Relaxed point defects in Zn5Mg3Pt4O16 (P2/m)

Each is one defect in a periodic cell, named by the atoms that it adds and removes. Nearby atoms may have rearranged, and its site needn't be the most stable one. Unless it was free, the lattice is the bulk crystal's, which may come from another functional.

Mg in place of one O atom (Mg13O63Pt16Zn20, charge -2), loosely relaxed in r2SCAN:
112
Lattice="-11.806 0 0.0227 -5.8717 6.1288 -8.5216 -5.8717 -6.1288 -8.5216" pbc="T T T"
Mg -14.75 -0.004 -16.952
Zn -11.797 0.028 -16.983
O -15.004 -0.464 -14.967
O -20.475 0.008 -14.958
O -11.988 -0.074 -14.857
Pt -18.969 1.44 -14.938
Pt -13.229 1.555 -14.862
Mg -16.751 -1.166 -14.649
Zn -10.222 -0.026 -13.739
Zn -15.108 0.267 -13.179
O -19.183 -1.706 -12.899
O -13.314 -1.675 -12.876
O -19.09 1.658 -12.895
O -16.221 -1.607 -12.784
O -13.265 1.663 -12.796
O -10.325 -1.675 -12.69
O -10.282 1.64 -12.719
O -16.143 1.758 -12.682
Zn -19.13 -0.015 -11.986
Zn -12.871 -0.029 -11.99
O -14.867 0.027 -10.778
O -11.627 -3.07 -10.684
O -8.928 -3.113 -10.696
O -17.568 -3.036 -10.676
O -14.876 -3.042 -10.706
Pt -10.239 -1.574 -10.664
Pt -16.218 -1.497 -10.723
O -17.537 0.036 -10.704
O -8.895 -0.035 -10.653
Pt -10.242 1.502 -10.699
Pt -16.204 1.575 -10.676
O -11.616 3.017 -10.692
O -17.55 3.094 -10.68
O -14.86 3.109 -10.672
O -8.935 3.052 -10.696
Pt -16.23 -4.57 -10.632
O -11.55 -0.038 -10.627
Pt -10.304 4.573 -10.597
Zn -7.331 -3.088 -9.354
Zn -13.257 -3.045 -9.401
Zn -13.242 3.062 -9.404
Zn -7.325 3.05 -9.427
O -16.158 -1.374 -8.75
O -10.247 1.315 -8.698
O -16.197 1.415 -8.676
O -16.245 -4.67 -8.613
O -10.334 -4.75 -8.575
O -10.226 -1.467 -8.645
Mg -14.716 0.021 -8.556
O -16.258 4.735 -8.61
Mg -14.786 -6.092 -8.479
Zn -11.909 -6.084 -8.482
O -13.32 -4.7 -8.472
Zn -11.736 -0.057 -8.471
Mg -8.779 -0.053 -8.528
Zn -17.645 0.006 -8.503
O -13.345 4.731 -8.48
O -10.411 4.676 -8.508
O -7.419 -4.733 -8.376
O -13.263 -1.39 -8.432
O -7.301 -1.407 -8.403
O -13.249 1.403 -8.42
O -7.365 1.41 -8.408
O -7.436 4.683 -8.409
Zn -10.303 2.903 -7.73
Zn -10.262 -3.087 -7.564
Zn -16.188 -2.978 -7.61
Zn -16.229 3.052 -7.618
O -11.884 -3.039 -6.371
Pt -13.259 -1.531 -6.391
Pt -7.296 -1.478 -6.366
O -14.616 -0.014 -6.434
O -11.863 0.029 -6.408
O -8.755 0.019 -6.437
O -5.994 0.087 -6.392
Pt -13.31 1.511 -6.383
Pt -7.388 1.534 -6.383
O -8.809 2.994 -6.356
O -11.904 3.052 -6.361
O -6.036 3.079 -6.35
Pt -7.453 4.53 -6.4
Pt -13.264 4.618 -6.432
O -8.645 -2.993 -6.324
O -14.748 -2.822 -6.32
O -5.67 -2.565 -6.258
O -14.895 2.724 -6.282
Zn -10.315 0.028 -5.15
Zn -4.391 -0.049 -5.159
O -13.254 -1.666 -4.358
Mg -14.727 -3.082 -4.335
Mg -11.783 -3.054 -4.305
Mg -8.808 -2.95 -4.25
Mg -5.842 -3.032 -4.328
O -7.324 -1.618 -4.328
O -13.322 1.615 -4.346
O -7.408 1.672 -4.347
Mg -8.891 3.034 -4.255
Mg -5.902 3.027 -4.269
Mg -2.994 3.019 -4.333
Mg -11.887 3.007 -4.218
O -10.316 -1.617 -4.138
O -4.36 -1.648 -4.052
O -4.455 1.61 -4.105
O -10.364 1.685 -4.14
Zn -13.332 -0.033 -3.352
Zn -7.375 0.026 -3.337
Pt -10.348 -1.5 -2.113
O -11.696 0.022 -2.096
O -9.014 0.035 -2.079
O -5.77 -0.021 -2.079
Pt -4.429 1.503 -2.095
O -3.09 -0.025 -2.023

Mg in place of one O atom (Mg13O63Pt16Zn20, charge -4), loosely relaxed in r2SCAN:
112
Lattice="-11.806 0 0.0227 -5.8717 6.1288 -8.5216 -5.8717 -6.1288 -8.5216" pbc="T T T"
O -17.809 -0.061 -14.968
O -20.505 -0.038 -14.978
O -14.615 -0.024 -14.996
O -11.929 -0.002 -14.997
Pt -19.136 1.48 -14.908
Zn -16.22 -0.054 -13.683
Zn -10.314 -0.005 -13.705
O -19.106 -1.698 -12.951
O -13.244 1.569 -12.984
O -13.235 -1.708 -12.93
O -19.157 1.518 -12.896
Mg -8.828 -3.024 -12.814
Mg -8.837 2.941 -12.763
Mg -11.824 3.003 -12.794
O -16.177 -1.713 -12.69
O -10.264 -1.649 -12.712
O -16.182 1.559 -12.65
O -10.328 1.643 -12.717
Mg -14.753 2.985 -12.729
Mg -17.739 2.934 -12.569
Zn -13.185 -0.046 -11.888
Zn -19.138 -0.123 -11.829
O -19.371 3.803 -11.521
O -8.383 -2.531 -10.77
O -14.423 2.508 -10.807
Zn -7.821 -4.462 -10.748
O -14.814 -3.168 -10.717
O -17.578 -3.019 -10.684
O -11.512 -3.046 -10.712
Pt -16.148 -1.6 -10.651
Pt -10.163 -1.517 -10.667
O -11.656 -0.181 -10.659
Pt -10.266 1.621 -10.666
O -11.72 2.958 -10.715
Pt -10.391 4.417 -10.683
O -14.731 -0.186 -10.612
O -17.503 -0.079 -10.603
O -8.895 0.092 -10.619
Pt -16.013 1.385 -10.629
Pt -16.17 4.534 -10.603
O -17.282 2.87 -10.542
Zn -7.319 3.163 -9.694
Zn -13.151 -3.105 -9.474
Zn -13.263 2.978 -9.377
Zn -7.124 -2.797 -9.195
O -10.371 4.629 -8.654
O -10.364 -4.77 -8.635
O -16.279 -4.725 -8.638
O -16.187 -1.474 -8.62
O -13.201 -1.482 -8.574
O -10.161 -1.431 -8.632
Zn -11.788 -0.121 -8.565
O -16.037 1.319 -8.58
O -10.327 1.397 -8.635
O -16.227 4.704 -8.563
Mg -8.94 6.069 -8.569
O -7.468 -4.62 -8.503
Mg -14.624 -0.153 -8.486
Zn -17.625 0.12 -8.495
Mg -8.814 0.103 -8.548
O -7.358 1.555 -8.457
O -7.433 4.721 -8.454
O -13.324 -4.742 -8.426
O -13.357 4.649 -8.421
O -7.309 -1.193 -8.316
O -13.223 1.334 -8.308
Zn -10.401 -3.096 -7.655
Zn -16.213 3.023 -7.675
Zn -16.143 -3.105 -7.587
Zn -10.368 3.017 -7.628
Pt -7.406 -4.603 -6.453
O -8.744 -3.061 -6.366
O -6.065 -3.065 -6.399
O -8.728 0.031 -6.389
Pt -7.374 1.556 -6.399
O -8.733 3.063 -6.365
O -6.022 3.068 -6.377
Pt -13.29 4.552 -6.423
Pt -7.381 4.589 -6.431
O -14.619 -3.134 -6.263
Pt -7.399 -1.509 -6.349
O -14.62 -0.065 -6.317
O -11.934 -0.039 -6.262
O -6.044 0.015 -6.344
Pt -13.29 1.469 -6.32
O -14.634 3.02 -6.348
O -11.948 3.018 -6.342
O -11.907 -3.141 -6.229
Pt -13.256 -1.586 -6.14
Zn -10.306 -0.066 -5.062
Zn -4.441 -0.03 -5.076
O -7.446 -1.744 -4.363
O -7.377 1.622 -4.369
O -13.333 1.556 -4.266
Mg -11.814 3.033 -4.27
Mg -8.838 3.027 -4.265
O -4.441 -1.756 -4.208
O -10.349 1.656 -4.18
O -4.403 1.673 -4.215
Mg -5.874 3.051 -4.247
O -10.407 -1.742 -4.132
Mg -13.287 -0.489 -3.512
Zn -7.499 -0.068 -3.372
O -3.162 -0.151 -2.176
Pt -4.425 1.476 -2.173
O -6.109 -0.401 -2.111
O -9.099 0.045 -2.124
O -12.168 0.478 -2.134
Pt -10.425 1.547 -2.15
Zn -11.875 -0.072 -0.167
Zn -6.002 -0.04 -0.157
Mg -8.916 -0.026 -0.043

Mg in place of one O atom (Mg13O63Pt16Zn20, charge +1, atomic moments summing to 1 μB), loosely relaxed in r2SCAN:
112
Lattice="-11.806 0 0.0227 -5.8717 6.1288 -8.5216 -5.8717 -6.1288 -8.5216" pbc="T T T"
O -20.507 0.001 -14.962
Pt -19.082 -1.418 -14.943
O -14.655 -0.056 -14.897
O -11.926 -0.01 -14.893
Pt -19.105 1.457 -14.924
Mg -16.514 -1.131 -14.818
Zn -10.21 -0.006 -13.68
O -19.135 -1.652 -12.909
O -13.27 -1.662 -12.886
Zn -15.206 0.173 -12.924
O -13.336 1.599 -12.868
O -19.161 1.659 -12.891
O -16.155 -1.585 -12.845
O -10.304 -1.663 -12.686
O -10.326 1.656 -12.686
Mg -11.784 3.056 -12.747
O -16.2 1.745 -12.649
Zn -19.128 0.006 -11.943
Zn -12.882 -0.043 -11.932
O -11.622 -3.069 -10.68
O -8.924 -3.103 -10.706
O -17.552 -3.037 -10.705
O -14.868 -3.044 -10.717
Pt -10.241 -1.57 -10.655
Pt -16.213 -1.51 -10.71
O -17.538 0.024 -10.668
O -14.86 0.027 -10.734
Pt -10.249 1.502 -10.665
O -17.561 3.087 -10.662
O -14.872 3.099 -10.659
O -8.948 3.058 -10.666
O -11.551 -0.036 -10.602
O -8.904 -0.03 -10.641
Pt -16.221 1.576 -10.63
O -11.626 3.024 -10.642
Pt -10.307 4.578 -10.588
Zn -7.329 -3.066 -9.419
Zn -13.258 -3.036 -9.411
Zn -7.32 3.05 -9.402
Zn -13.272 3.075 -9.37
O -16.189 -1.41 -8.725
O -10.251 1.288 -8.669
Zn -11.922 -6.04 -8.576
O -10.329 -4.767 -8.6
O -16.245 -4.694 -8.646
O -10.248 -1.472 -8.635
O -16.204 1.401 -8.623
O -16.228 4.717 -8.623
Mg -14.786 -6.108 -8.517
O -13.349 -4.687 -8.453
Zn -11.763 -0.068 -8.467
Mg -8.786 -0.069 -8.528
Zn -17.677 0.002 -8.507
Mg -14.724 0.022 -8.534
O -13.296 4.769 -8.467
O -7.387 -4.712 -8.399
O -13.291 -1.395 -8.414
O -7.323 -1.436 -8.388
O -13.247 1.409 -8.414
O -7.374 1.399 -8.4
O -10.325 4.717 -8.414
O -7.392 4.712 -8.408
Zn -10.282 2.877 -7.748
Zn -10.374 -3.094 -7.602
Zn -16.192 -3.042 -7.641
Zn -16.188 3.057 -7.612
Pt -7.392 -4.6 -6.39
O -11.956 -3.063 -6.364
Pt -13.297 -1.532 -6.378
Pt -7.369 -1.549 -6.367
O -14.61 0.032 -6.407
O -11.907 0.003 -6.386
O -8.701 -0.014 -6.407
O -6.028 -0.014 -6.364
Pt -7.366 1.515 -6.378
Pt -13.273 1.552 -6.386
O -11.867 3.119 -6.383
O -8.738 3.056 -6.367
O -6.035 3.062 -6.363
Pt -7.363 4.57 -6.399
O -8.726 -3.071 -6.341
O -6.054 -3.106 -6.342
O -14.766 -2.888 -6.314
O -14.712 2.94 -6.337
Zn -10.336 0.017 -5.134
Zn -4.374 -0.01 -5.11
O -13.306 -1.663 -4.351
O -13.287 1.664 -4.356
Mg -14.762 -3.078 -4.277
Mg -11.834 -3.059 -4.285
O -7.37 -1.68 -4.336
O -7.366 1.657 -4.35
Mg -8.837 3.019 -4.253
Mg -5.881 3.039 -4.26
Mg -14.754 3.071 -4.303
Mg -11.841 3.051 -4.257
Mg -8.878 -2.98 -4.238
O -10.355 -1.633 -4.152
O -10.335 1.699 -4.175
O -4.433 -1.662 -4.059
O -4.414 1.653 -4.135
Zn -13.3 -0.001 -3.397
Zn -7.392 -0.005 -3.371
Pt -10.353 -1.506 -2.128
O -11.689 0.025 -2.133
O -9.011 0.02 -2.11
O -5.762 -0.012 -2.121
O -3.09 -0.022 -2.085
Pt -10.346 1.55 -2.147
Pt -4.421 1.517 -2.126
Mg -2.948 0.012 -0.036
Zn -0.017 0.001 -0.009

Mg in place of one O atom (Mg13O63Pt16Zn20, charge -1, atomic moments summing to 1 μB), loosely relaxed in r2SCAN:
112
Lattice="-11.806 0 0.0227 -5.8717 6.1288 -8.5216 -5.8717 -6.1288 -8.5216" pbc="T T T"
Mg -14.756 -0.005 -16.966
Zn -11.811 0.026 -17
O -15.011 -0.472 -14.98
O -20.546 0.013 -14.964
Pt -19.165 -1.445 -14.948
O -11.998 -0.073 -14.875
Pt -19.091 1.432 -14.929
Pt -13.243 1.549 -14.865
Mg -16.722 -1.236 -14.638
Zn -10.306 -0.02 -13.714
Zn -15.109 0.268 -13.194
O -19.175 -1.674 -12.907
O -13.315 -1.668 -12.874
O -19.124 1.644 -12.895
O -16.214 -1.606 -12.767
O -13.281 1.646 -12.797
O -10.322 -1.673 -12.685
O -10.289 1.645 -12.712
O -16.157 1.741 -12.671
Zn -19.127 -0.01 -11.941
Zn -12.933 -0.033 -11.919
O -14.849 0.025 -10.752
O -11.629 -3.071 -10.681
O -8.925 -3.108 -10.696
O -17.562 -3.029 -10.668
O -14.872 -3.048 -10.699
Pt -10.242 -1.576 -10.656
Pt -16.204 -1.499 -10.707
O -17.524 0.034 -10.681
Pt -10.245 1.503 -10.692
Pt -16.191 1.572 -10.662
O -11.618 3.02 -10.693
O -17.548 3.08 -10.679
O -14.86 3.112 -10.673
O -8.936 3.05 -10.696
Pt -16.232 -4.572 -10.64
O -11.551 -0.038 -10.616
O -8.9 -0.036 -10.643
Pt -10.301 4.572 -10.612
Zn -13.254 -3.052 -9.398
Zn -7.32 3.048 -9.424
Zn -13.243 3.068 -9.407
Zn -7.329 -3.087 -9.347
O -16.136 -1.373 -8.729
O -10.238 1.311 -8.69
O -16.173 1.42 -8.654
Zn -11.92 -6.091 -8.552
O -10.353 -4.755 -8.592
O -16.253 -4.671 -8.621
O -10.222 -1.471 -8.637
Mg -14.694 0.025 -8.55
O -16.271 4.731 -8.619
Mg -14.816 -6.1 -8.51
O -13.343 -4.716 -8.46
Zn -11.723 -0.057 -8.467
Mg -8.768 -0.058 -8.524
Zn -17.633 0.009 -8.494
O -13.362 4.745 -8.471
O -10.419 4.682 -8.533
O -7.428 -4.733 -8.379
O -13.246 -1.396 -8.422
O -7.284 -1.408 -8.401
O -13.224 1.413 -8.414
O -7.354 1.407 -8.406
O -7.444 4.679 -8.41
Zn -10.264 2.916 -7.762
Zn -10.264 -3.095 -7.569
Zn -16.193 -2.989 -7.618
Zn -16.232 3.059 -7.612
O -11.91 -3.085 -6.372
O -14.644 -2.936 -6.353
Pt -13.243 -1.532 -6.385
Pt -7.284 -1.485 -6.366
O -14.586 0.003 -6.422
O -11.88 0.026 -6.39
O -8.739 0.007 -6.43
O -5.982 0.082 -6.386
Pt -13.282 1.533 -6.383
Pt -7.379 1.527 -6.379
O -8.806 2.99 -6.356
O -11.914 3.113 -6.365
Pt -7.457 4.532 -6.399
O -8.646 -2.992 -6.33
O -5.653 -2.589 -6.257
O -14.766 2.88 -6.327
O -6.03 3.08 -6.348
Zn -10.304 0.022 -5.142
Zn -4.397 -0.038 -5.14
O -13.259 -1.673 -4.358
Mg -14.735 -3.083 -4.308
Mg -11.793 -3.071 -4.299
Mg -8.815 -2.96 -4.255
Mg -5.854 -3.044 -4.323
O -7.326 -1.631 -4.332
O -13.318 1.638 -4.35
O -7.401 1.671 -4.347
Mg -5.907 3.039 -4.263
Mg -2.985 3.043 -4.323
Mg -11.882 3.02 -4.199
Mg -8.882 3.031 -4.248
O -4.36 -1.654 -4.075
O -10.325 -1.63 -4.148
O -4.439 1.632 -4.126
O -10.365 1.687 -4.149
Zn -13.325 -0.023 -3.369
Zn -7.385 0.016 -3.358
Pt -10.355 -1.502 -2.123
O -11.7 0.022 -2.111
O -9.021 0.029 -2.096
O -5.764 -0.018 -2.116
Pt -4.425 1.511 -2.111
O -3.09 -0.022 -2.046

Mg in place of one Pt atom (Mg13O64Pt15Zn20, charge -2), loosely relaxed in r2SCAN:
112
Lattice="-11.806 0 0.0227 -5.8717 6.1288 -8.5216 -5.8717 -6.1288 -8.5216" pbc="T T T"
Zn -23.536 0.001 -17.005
Mg -14.705 0.003 -17.03
Pt -19.148 -1.516 -14.879
Pt -13.241 -1.528 -14.897
O -17.773 -0.054 -14.893
O -20.521 -0.048 -14.938
O -14.582 -0.003 -14.928
O -11.905 -0.004 -14.891
Mg -19.141 1.531 -14.887
Pt -13.24 1.526 -14.895
Zn -16.26 -0.019 -13.67
Zn -10.189 -0.013 -13.688
O -13.241 -1.676 -12.871
O -13.239 1.671 -12.868
O -19.145 -1.67 -12.846
O -19.14 1.687 -12.847
Mg -20.595 3.027 -12.802
Mg -17.682 3.026 -12.811
O -16.174 -1.68 -12.67
O -10.29 -1.675 -12.682
O -16.16 1.65 -12.675
O -10.299 1.651 -12.683
Zn -19.142 0.049 -11.96
Zn -13.238 -0.003 -11.914
O -17.532 -3.065 -10.671
O -14.84 -3.069 -10.675
O -11.618 -3.064 -10.683
O -8.929 -3.062 -10.688
Pt -10.278 -1.531 -10.659
O -17.511 -0.003 -10.652
O -11.621 -0.003 -10.655
Pt -16.18 1.53 -10.653
Pt -10.284 1.532 -10.661
O -17.522 3.061 -10.676
O -14.831 3.064 -10.677
O -11.631 3.067 -10.681
O -8.944 3.066 -10.686
Pt -16.18 -1.538 -10.648
O -14.835 -0.005 -10.614
O -8.941 0.002 -10.625
Zn -7.326 -3.065 -9.396
Zn -13.228 3.068 -9.38
Zn -7.327 3.062 -9.428
Zn -13.226 -3.113 -9.345
O -16.206 -4.702 -8.621
O -10.254 -4.687 -8.629
O -16.196 -1.407 -8.627
O -10.273 -1.403 -8.636
O -16.186 1.417 -8.621
O -10.285 1.423 -8.628
O -16.186 4.72 -8.626
O -10.298 4.733 -8.63
Mg -14.708 -6.1 -8.465
Zn -17.675 0.001 -8.509
Mg -14.728 -0.01 -8.498
Zn -11.772 -0.012 -8.496
Mg -8.826 0.007 -8.522
Zn -11.796 -6.06 -8.433
O -13.271 -4.732 -8.413
O -7.361 -4.721 -8.402
O -13.267 -1.418 -8.401
O -7.365 -1.408 -8.403
O -13.268 1.406 -8.393
O -7.361 1.416 -8.405
O -13.269 4.701 -8.385
O -7.365 4.714 -8.406
Zn -16.138 -3.049 -7.581
Zn -10.4 -3.041 -7.592
Zn -16.2 3.075 -7.613
Zn -10.353 3.083 -7.628
O -8.702 -3.062 -6.35
O -6.03 -3.062 -6.357
Pt -13.265 -1.563 -6.364
Pt -7.368 -1.527 -6.374
O -14.629 -0.001 -6.404
O -11.925 0.006 -6.37
O -8.717 0.002 -6.41
O -6.026 0.003 -6.377
Pt -13.278 1.524 -6.363
Pt -7.368 1.526 -6.376
O -8.714 3.06 -6.351
O -6.025 3.061 -6.355
O -14.652 -3.024 -6.325
O -11.886 -3.024 -6.335
O -11.918 3.049 -6.335
O -14.632 3.051 -6.33
Zn -10.335 -0.015 -5.12
Zn -4.383 -0.015 -5.13
Mg -8.845 -3.068 -4.258
Mg -5.88 -3.067 -4.263
O -13.272 -1.661 -4.338
O -7.367 -1.667 -4.345
O -13.273 1.668 -4.334
O -7.369 1.664 -4.349
Mg -11.792 3.069 -4.252
Mg -5.885 3.06 -4.254
O -4.405 -1.676 -4.155
O -10.312 1.66 -4.154
O -4.409 1.66 -4.163
Mg -14.745 3.07 -4.246
Mg -8.843 3.057 -4.249
O -10.314 -1.678 -4.149
Zn -13.274 -0.008 -3.38
Zn -7.364 0.001 -3.359
Pt -10.311 -1.537 -2.127
Pt -4.412 -1.529 -2.131
O -11.651 -0.006 -2.123
O -8.975 -0.002 -2.089
O -5.741 0.003 -2.126
O -3.062 -0.002 -2.097
Pt -10.314 1.532 -2.121
Pt -4.406 1.534 -2.13

Mg in place of one Pt atom (Mg13O64Pt15Zn20, charge -1, atomic moments summing to 0.9 μB), loosely relaxed in r2SCAN:
112
Lattice="-11.806 0 0.0227 -5.8717 6.1288 -8.5216 -5.8717 -6.1288 -8.5216" pbc="T T T"
Mg -20.587 0.025 -16.984
Zn -11.733 0.003 -17.029
Pt -19.141 -1.524 -14.887
Pt -13.242 -1.533 -14.901
O -20.516 -0.051 -14.938
O -17.774 -0.062 -14.901
O -14.581 -0.002 -14.932
O -11.908 -0.003 -14.896
Mg -19.14 1.526 -14.869
Pt -13.24 1.533 -14.899
Zn -16.252 -0.02 -13.667
Zn -10.192 -0.013 -13.687
O -19.142 -1.665 -12.865
O -13.242 -1.673 -12.878
O -13.24 1.671 -12.874
O -19.139 1.685 -12.843
Mg -20.594 3.024 -12.799
Mg -17.679 3.024 -12.808
O -16.176 -1.679 -12.666
O -10.287 -1.674 -12.678
O -16.16 1.648 -12.673
O -10.3 1.651 -12.681
Zn -19.144 0.05 -11.953
Zn -13.24 -0.001 -11.918
O -17.53 -3.065 -10.671
O -14.836 -3.072 -10.669
O -11.621 -3.063 -10.684
O -8.931 -3.061 -10.687
Pt -10.281 -1.529 -10.659
O -17.509 -0.006 -10.652
O -11.622 -0.001 -10.654
Pt -16.179 1.527 -10.652
Pt -10.285 1.532 -10.661
O -17.519 3.061 -10.676
O -14.832 3.065 -10.673
O -11.632 3.069 -10.681
O -8.948 3.071 -10.682
Pt -16.179 -1.537 -10.647
O -14.833 -0.006 -10.612
O -8.944 0.002 -10.625
Zn -13.215 -3.119 -9.355
Zn -7.32 -3.062 -9.401
Zn -13.226 3.06 -9.392
Zn -7.321 3.06 -9.433
O -16.2 -4.703 -8.619
O -10.275 -4.688 -8.633
O -16.196 -1.407 -8.627
O -10.282 -1.398 -8.636
O -16.186 1.416 -8.621
O -10.288 1.425 -8.631
O -16.189 4.721 -8.624
O -10.319 4.746 -8.624
Mg -8.832 -6.119 -8.51
Zn -17.675 0.002 -8.507
Mg -14.727 -0.01 -8.498
Zn -11.772 -0.008 -8.497
Mg -8.825 0.009 -8.521
Zn -11.789 -6.072 -8.442
O -13.249 -4.749 -8.407
O -7.359 -4.722 -8.406
O -13.262 -1.427 -8.397
O -7.364 -1.407 -8.403
O -13.26 1.401 -8.393
O -7.358 1.415 -8.406
O -13.268 4.702 -8.379
O -7.369 4.717 -8.408
Zn -16.149 -3.044 -7.574
Zn -10.399 -3.032 -7.582
Zn -16.209 3.071 -7.609
Zn -10.351 3.08 -7.619
O -8.706 -3.061 -6.353
O -6.028 -3.062 -6.356
Pt -13.274 -1.561 -6.371
Pt -7.367 -1.531 -6.377
O -14.627 0.004 -6.403
O -11.927 0.001 -6.368
O -8.714 0.002 -6.411
O -6.029 0.004 -6.376
Pt -13.27 1.53 -6.364
Pt -7.369 1.532 -6.379
O -8.717 3.063 -6.353
O -6.023 3.062 -6.355
O -14.646 -3.03 -6.332
O -11.89 -3.025 -6.334
O -11.913 3.05 -6.334
O -14.628 3.056 -6.333
Zn -10.329 -0.016 -5.118
Zn -4.384 -0.015 -5.131
O -7.368 1.664 -4.353
Mg -8.845 -3.068 -4.259
Mg -5.881 -3.068 -4.264
O -13.269 -1.66 -4.347
O -7.367 -1.666 -4.349
O -13.275 1.668 -4.337
Mg -11.79 3.064 -4.25
Mg -5.887 3.062 -4.257
O -4.41 1.659 -4.156
Mg -14.745 3.069 -4.245
Mg -8.842 3.057 -4.248
O -10.314 -1.677 -4.142
O -4.403 -1.674 -4.144
O -10.311 1.657 -4.147
Zn -13.274 -0.008 -3.381
Zn -7.371 0.002 -3.367
Pt -10.311 -1.536 -2.124
Pt -4.417 -1.526 -2.13
O -11.651 -0.005 -2.121
O -8.972 -0.002 -2.082
O -5.746 0.009 -2.122
O -3.066 0 -2.097
Pt -10.312 1.531 -2.119
Pt -4.409 1.537 -2.132

Zn in place of one O atom (Mg12O63Pt16Zn21, charge +2), loosely relaxed in r2SCAN:
112
Lattice="-11.806 0 0.0227 -5.8717 6.1288 -8.5216 -5.8717 -6.1288 -8.5216" pbc="T T T"
Mg -20.545 0.006 -17.003
Zn -17.612 0.008 -17.008
Pt -19.122 -1.513 -14.87
Pt -13.238 -1.534 -14.9
O -17.801 0.014 -14.859
O -14.586 -0.004 -14.92
O -11.908 0.015 -14.899
O -20.449 0.057 -14.914
Pt -13.249 1.533 -14.846
Zn -10.25 0.033 -13.67
Zn -16.165 0.005 -13.605
O -13.24 -1.67 -12.88
O -19.137 -1.666 -12.845
O -19.116 1.684 -12.821
O -13.228 1.665 -12.841
Mg -11.733 3.063 -12.765
Mg -17.672 -3.067 -12.709
O -10.288 -1.652 -12.736
O -10.244 1.685 -12.677
Mg -17.627 3.063 -12.673
Mg -14.693 3.063 -12.72
Mg -8.757 3.062 -12.653
O -16.174 -1.662 -12.636
O -16.158 1.665 -12.626
Zn -19.105 -0.01 -11.875
Zn -13.224 -0.012 -11.897
O -11.604 -3.066 -10.788
O -8.979 -3.066 -10.8
O -14.762 -3.066 -10.687
Pt -10.285 -1.522 -10.725
O -11.606 3.063 -10.656
Pt -16.11 -4.59 -10.63
O -17.434 -3.067 -10.582
Pt -16.11 -1.543 -10.629
O -17.468 -0.028 -10.584
O -14.788 0.005 -10.579
O -11.604 0.003 -10.64
O -8.928 -0.01 -10.624
Pt -16.144 1.525 -10.603
Pt -10.266 1.533 -10.64
O -17.491 3.063 -10.603
O -14.812 3.062 -10.63
O -8.921 3.063 -10.624
Pt -16.143 4.599 -10.602
Pt -10.266 4.592 -10.639
Zn -13.078 -3.067 -9.54
Zn -13.198 3.062 -9.353
Zn -7.302 3.064 -9.372
Zn -8.245 -3.064 -9.057
O -10.195 -4.65 -8.671
O -10.194 -1.485 -8.671
O -16.102 -4.559 -8.555
O -16.104 -1.572 -8.556
O -16.139 1.38 -8.575
O -10.272 1.394 -8.615
O -16.14 4.744 -8.576
O -10.274 4.732 -8.614
Zn -17.637 0.047 -8.471
Mg -14.673 -0.01 -8.481
Zn -11.739 -0.011 -8.485
Mg -8.799 0.012 -8.515
Zn -17.634 6.081 -8.468
Mg -8.799 6.114 -8.515
O -13.226 -4.637 -8.377
O -7.295 -4.625 -8.367
Zn -17.552 -3.065 -8.425
O -13.226 -1.495 -8.377
O -7.295 -1.504 -8.367
O -13.226 1.388 -8.374
O -7.345 1.391 -8.406
O -13.226 4.737 -8.374
O -7.344 4.738 -8.406
Zn -15.023 -3.066 -7.665
Zn -10.426 -3.067 -7.55
Zn -16.19 3.063 -7.604
Zn -10.336 3.063 -7.62
O -6.052 -3.065 -6.363
O -14.578 -0.061 -6.392
O -8.715 0.001 -6.399
O -6.036 -0.018 -6.378
Pt -7.367 1.53 -6.379
O -14.581 3.062 -6.353
O -8.706 3.063 -6.359
O -6.021 3.062 -6.388
Pt -13.257 -4.493 -6.325
O -8.734 -3.066 -6.328
Pt -13.258 -1.64 -6.326
Pt -7.377 -1.535 -6.324
O -11.931 -0.018 -6.334
Pt -13.252 1.509 -6.348
O -11.926 3.062 -6.316
O -11.87 -3.066 -6.249
Zn -10.295 -0.01 -5.084
Zn -4.376 -0.037 -5.149
O -7.369 1.663 -4.358
O -13.245 -1.689 -4.299
O -7.356 -1.67 -4.318
O -13.266 1.661 -4.324
Mg -14.74 3.062 -4.3
Mg -8.833 3.061 -4.269
Mg -5.885 3.062 -4.324
O -4.37 -1.688 -4.156
O -4.416 1.648 -4.215
O -10.286 -1.667 -4.104
O -10.305 1.656 -4.115
Zn -13.233 0.006 -3.352
Zn -7.353 0.007 -3.374
Pt -4.413 1.518 -2.203
O -11.596 0.023 -2.061
O -8.917 -0.009 -2.056
O -5.733 -0.007 -2.119
O -3.056 0.006 -2.102
